Relaxed surfaces of AuIn7Y8O24 (P-1)

Miller indices refer to the conventional cell with roughly a = 7.9 Å, b = 8.2 Å, c = 7.9 Å, alpha = 90.0°, beta = 93.2°, gamma = 90.0°. A slab's termination, or an adsorbate's site, needn't be the most stable one. Unless it was free, the lattice is the bulk crystal's, which may come from another functional.

A (01-1) slab (2 Au, 14 In, 48 O and 16 Y atoms), relaxed in r2SCAN with the first 32 atoms held:
80
Lattice="7.9391 0 0 -0.6166 11.3524 0 0 0 26.2889" pbc="T T F"
Y 1.583 7.981 11.293
O 1.875 0.483 11.417
Y 5.76 8.009 11.497
In 3.566 5.351 11.592
Au 7.535 5.351 11.592
In 3.257 11.027 11.592
In 7.227 11.027 11.592
Y 1.372 2.694 11.688
O 5.257 10.22 11.768
Y 5.549 2.721 11.892
O 5.632 5.369 12.281
O 3.41 3.311 12.392
O 7.308 1.483 12.535
O -0.078 7.103 12.546
O 2.485 9.324 12.832
O 4.23 0.6 13.457
O 0.735 3.85 13.489
O 3.095 6.161 13.513
O -0.423 10.067 13.668
O 5.36 8.1 13.767
O 5.617 3.229 14.209
Y 5.324 10.666 14.188
Y 1.566 10.69 14.434
In 3.672 2.351 14.496
In 7.642 2.351 14.496
In 3.364 8.027 14.496
In 7.333 8.027 14.496
Y 5.162 5.364 14.558
O 1.728 1.472 14.783
Y 1.404 5.388 14.804
O 1.368 7.954 15.225
O 7.151 5.987 15.324
O 0.362 9.867 7.579
O 3.744 6.251 7.725
O 3.607 0.7 7.909
O -0.065 4.715 7.949
O 5.661 2.965 8.024
Y 5.621 5.255 8.343
O 5.269 9.198 8.351
In 7.38 8.439 8.598
In 7.62 2.766 8.719
Y 1.873 5.33 8.695
In 3.556 8.08 8.742
Y 4.855 11.242 8.755
In 3.825 2.496 8.908
Y 1.199 11.214 8.878
O 1.464 7.46 9.047
O 7.548 0.708 9.317
O 1.766 2.796 9.296
O 6.339 6.917 9.531
O 4.051 4.436 9.75
O 2.875 9.933 9.775
O 4.752 1.284 10.452
O -0.231 9.225 10.627
O 7.254 3.572 10.718
O 3.742 7.349 10.831
O 1.498 5.359 10.947
O 3.198 4.138 15.443
O 3.625 9.9 15.404
O 6.573 0.87 15.513
O 4.268 6.689 16.258
O 6.863 8.866 16.428
O -0.011 3.279 16.49
O 1.125 10.677 16.79
O 3.949 1.27 16.884
O 1.481 5.862 17.11
Y 1.71 1.956 17.233
Y 6.047 2.02 17.299
In 3.432 4.861 17.426
In 7.344 5.17 17.357
Y 1.004 7.977 17.439
In 3.264 10.589 17.372
Au 7.122 10.614 17.409
O 5.484 4.193 17.517
Y 5.216 8.046 17.72
O 2.977 8.68 18.149
O 5.266 10.327 18.079
O 7.85 1.054 18.247
O 7.033 6.977 18.36
O 2.506 3.411 18.456

A (1-10) slab (2 Au, 14 In, 48 O and 16 Y atoms), relaxed in r2SCAN with the first 32 atoms held:
80
Lattice="7.9069 0 0 0.5978 11.361 0 0 0 26.5152" pbc="T T F"
O 1.87 0.185 11.072
Y 2.5 8.985 11.501
O 2.061 5.226 11.679
Y 6.641 8.953 11.737
In 3.847 0.303 11.804
In 7.8 0.303 11.804
In 4.146 5.983 11.804
Au 8.099 5.983 11.804
Y 1.651 3.013 11.871
O 6.23 6.741 11.93
Y 5.792 2.982 12.107
O 5.824 0.421 12.536
O 3.644 2.372 12.647
O 0.776 9.716 12.676
O 7.485 4.378 12.874
O 3.382 7.649 13.039
O 0.775 1.661 13.476
O 4.531 5.032 13.643
O 3.925 10.848 13.739
O 6.185 8.764 13.927
O 0.511 6.955 14.275
Y 6.28 6.324 14.412
O 5.914 2.524 14.51
In 3.943 3.294 14.717
In 7.897 3.294 14.717
Y 2.483 6.255 14.678
In 4.242 8.975 14.717
In 8.195 8.975 14.717
Y 5.403 0.334 14.756
O 1.972 4.064 14.924
Y 1.606 0.265 15.023
O 7.973 10.995 15.16
O 1.334 7.357 7.725
O 4.701 10.749 7.997
O 5.881 2.594 8.146
O 3.922 5.063 8.129
O 0.267 0.926 8.164
Y 5.924 0.431 8.634
In 7.878 2.889 8.829
O 6.263 7.973 8.815
In 8.318 8.718 8.849
Y 2.227 0.373 8.92
O 7.814 4.937 8.881
Y 5.81 5.842 8.977
Y 2.023 5.892 8.974
In 4.418 8.937 8.992
In 4.121 3.215 9.059
O 2.378 9.569 9.251
O 2.085 2.882 9.536
O 4.382 1.294 10
O 3.745 7.112 10.032
O 7.5 10.328 10.059
O 5.049 4.416 10.636
O 0.752 7.597 10.751
O 7.525 2.247 10.898
O 4.676 9.651 11.053
O 2.298 9.172 15.47
O 4.546 7.079 15.609
O 3.41 1.542 15.719
O 6.998 4.861 15.9
O 5.12 10.321 16.469
O 0.349 2.197 16.595
O 7.776 8.154 16.75
O 4.265 4.312 16.983
O 2.08 6.276 17.045
In 7.9 6.128 17.431
O 2.294 11.173 17.379
Y 2.073 3.514 17.481
In 3.755 0.651 17.631
Y 6.287 3.43 17.551
In 4.169 6.403 17.585
Y 1.877 9.022 17.634
Au 7.722 0.523 17.69
O 5.855 1.28 17.729
Y 6.088 8.958 17.942
O 6.099 6.707 18.336
O 3.842 8.379 18.324
O 8.103 4.299 18.415
O 7.894 10.146 18.599
O 3.056 2.175 18.71

A (110) slab (2 Au, 14 In, 48 O and 16 Y atoms), relaxed in r2SCAN with the first 30 atoms held:
80
Lattice="7.9069 0 0 -0.2131 11.668 0 0 0 26.3165" pbc="T T F"
O 1.508 3.275 11.586
Y 1.497 10.932 11.58
Y 5.637 11.166 11.623
In 3.452 2.475 11.756
In 7.405 2.475 11.756
In 3.345 8.309 11.756
In 7.299 8.309 11.756
O 5.395 1.675 11.926
Y 1.053 5.452 11.889
Y 5.194 5.686 11.933
O 5.316 8.062 12.515
O 6.918 4.475 12.602
O 3.046 6.194 12.57
O 7.71 10.093 12.934
O 2.592 0.73 12.994
O 0.177 6.985 13.323
O 2.757 9.292 13.547
O 3.769 3.355 13.677
O 7.628 1.928 13.751
O 5.227 11.243 13.843
Y 5.49 2.032 14.388
Y 1.693 2.295 14.47
O 5.226 5.982 14.513
In 3.249 5.245 14.593
In 7.203 5.245 14.593
In 3.143 11.079 14.593
Au 7.096 11.079 14.593
O 1.272 4.507 14.673
Y 4.805 8.194 14.715
Y 1.008 8.457 14.797
O 0.522 1.235 7.88
O 3.419 3.404 8.042
O 5.573 5.716 8.169
O -0.069 7.316 8.162
O 3.856 9.138 8.168
Au 7.508 5.384 8.74
Y 5.677 7.9 8.884
Y 1.845 8.207 8.908
In 7.446 11.38 8.932
O 5.584 0.349 9.015
Y 1.497 2.667 8.994
In 3.646 5.217 8.984
In 3.511 11.02 8.995
Y 5.159 2.513 9.058
O 1.447 10.399 9.175
O 7.197 3.442 9.502
O 1.508 5.339 9.49
O 3.117 1.33 9.899
O 3.746 7.112 9.907
O 6.587 9.655 10.087
O 4.412 4.05 10.609
O 6.655 6.68 10.677
O 7.889 0.564 10.924
O 1.382 8.42 11.038
O 3.67 10.337 11.044
O 1.075 10.944 15.289
O 6.766 8.657 15.376
O 2.757 7.108 15.494
O 3.716 1.234 15.562
O 6.235 3.622 15.743
O 6.71 0.486 16.2
O 3.89 9.728 16.237
O 7.507 6.232 16.531
O 1.186 2.162 16.846
O 3.441 4.174 16.924
O 1.131 8.92 17.166
In 7.052 2.404 17.318
Y 5.527 5.152 17.308
Y 1.24 5.001 17.416
In 6.973 8.228 17.398
In 3.294 2.093 17.457
In 3.005 7.916 17.464
Y 0.765 11.084 17.45
O 5.063 7.307 17.581
Y 4.894 11.208 17.574
O 5.278 1.702 18.133
O 2.909 0.115 18.174
O 6.707 10.158 18.232
O 7.243 4.205 18.333
O 2.128 6.455 18.543

A (011) slab (2 Au, 14 In, 48 O and 16 Y atoms), relaxed in r2SCAN with the first 30 atoms held:
80
Lattice="7.9391 0 0 0.191 11.6321 0 0 0 26.3956" pbc="T T F"
Y 5.951 6.377 11.691
Y 1.774 6.579 11.652
O 1.559 2.651 11.844
In 3.555 3.384 11.876
In 7.524 3.384 11.876
O 5.551 4.116 11.909
In 3.65 9.2 11.876
In 7.62 9.2 11.876
Y 5.336 0.188 12.101
Y 1.159 0.391 12.062
O 5.595 9.535 12.738
O 3.388 11.354 12.718
O 6.997 1.488 12.908
O 7.954 7.29 12.852
O 2.676 5.118 13.078
O 0.713 10.288 13.317
O 3.092 8.26 13.683
O 3.824 2.507 13.794
O 7.707 4.324 13.867
O 5.448 6.23 13.914
Y 1.757 3.594 14.532
Y 5.515 3.838 14.494
In 3.353 0.634 14.71
Au 7.323 0.634 14.71
O 1.287 1.32 14.654
In 3.448 6.45 14.71
In 7.418 6.45 14.71
O 5.61 11.58 14.766
Y 1.382 9.062 14.926
Y 5.14 9.307 14.888
O 0.331 4.97 7.922
O 3.928 8.479 8.211
O 7.939 10.091 8.239
O 5.482 0.167 8.326
O 3.316 2.618 8.425
Y 5.79 9.569 8.802
Au 7.585 6.5 8.928
Y 1.906 9.386 8.985
In 7.476 0.417 9.056
O 5.694 5.671 9.099
In 3.757 6.62 9.091
In 3.636 0.698 9.21
Y 1.4 3.711 9.233
O 1.583 7.107 9.157
Y 5.201 3.448 9.273
O 7.34 2.491 9.623
O 1.649 0.146 9.669
O 3.265 4.723 10.065
O 6.764 8.011 10.197
O 4.344 10.433 10.255
O 4.559 1.833 10.785
O 0.309 5.076 10.928
O 7.313 11.14 10.95
O 3.992 7.217 11.132
O 1.692 8.957 11.079
O 1.453 6.621 15.431
O 7.119 8.49 15.461
O 3.739 4.586 15.639
O 3.133 10.398 15.585
O 6.088 2.533 16.013
O 4.223 7.8 16.419
O 7.902 11.222 16.422
O 6.964 5.48 16.592
O 3.48 1.631 16.851
O 1.269 3.465 16.959
Y 5.596 0.766 17.238
O 1.396 8.67 17.318
Y 1.306 0.933 17.436
In 7.104 3.523 17.53
In 3.366 3.753 17.534
In 7.275 9.234 17.489
O 5.42 10.192 17.479
Y 1.037 6.489 17.584
In 3.321 9.621 17.576
Y 5.208 6.32 17.821
O 7.307 1.597 18.343
O 2.938 5.732 18.263
O 5.269 4.159 18.376
O 6.988 7.441 18.495
O 2.464 11.134 18.585
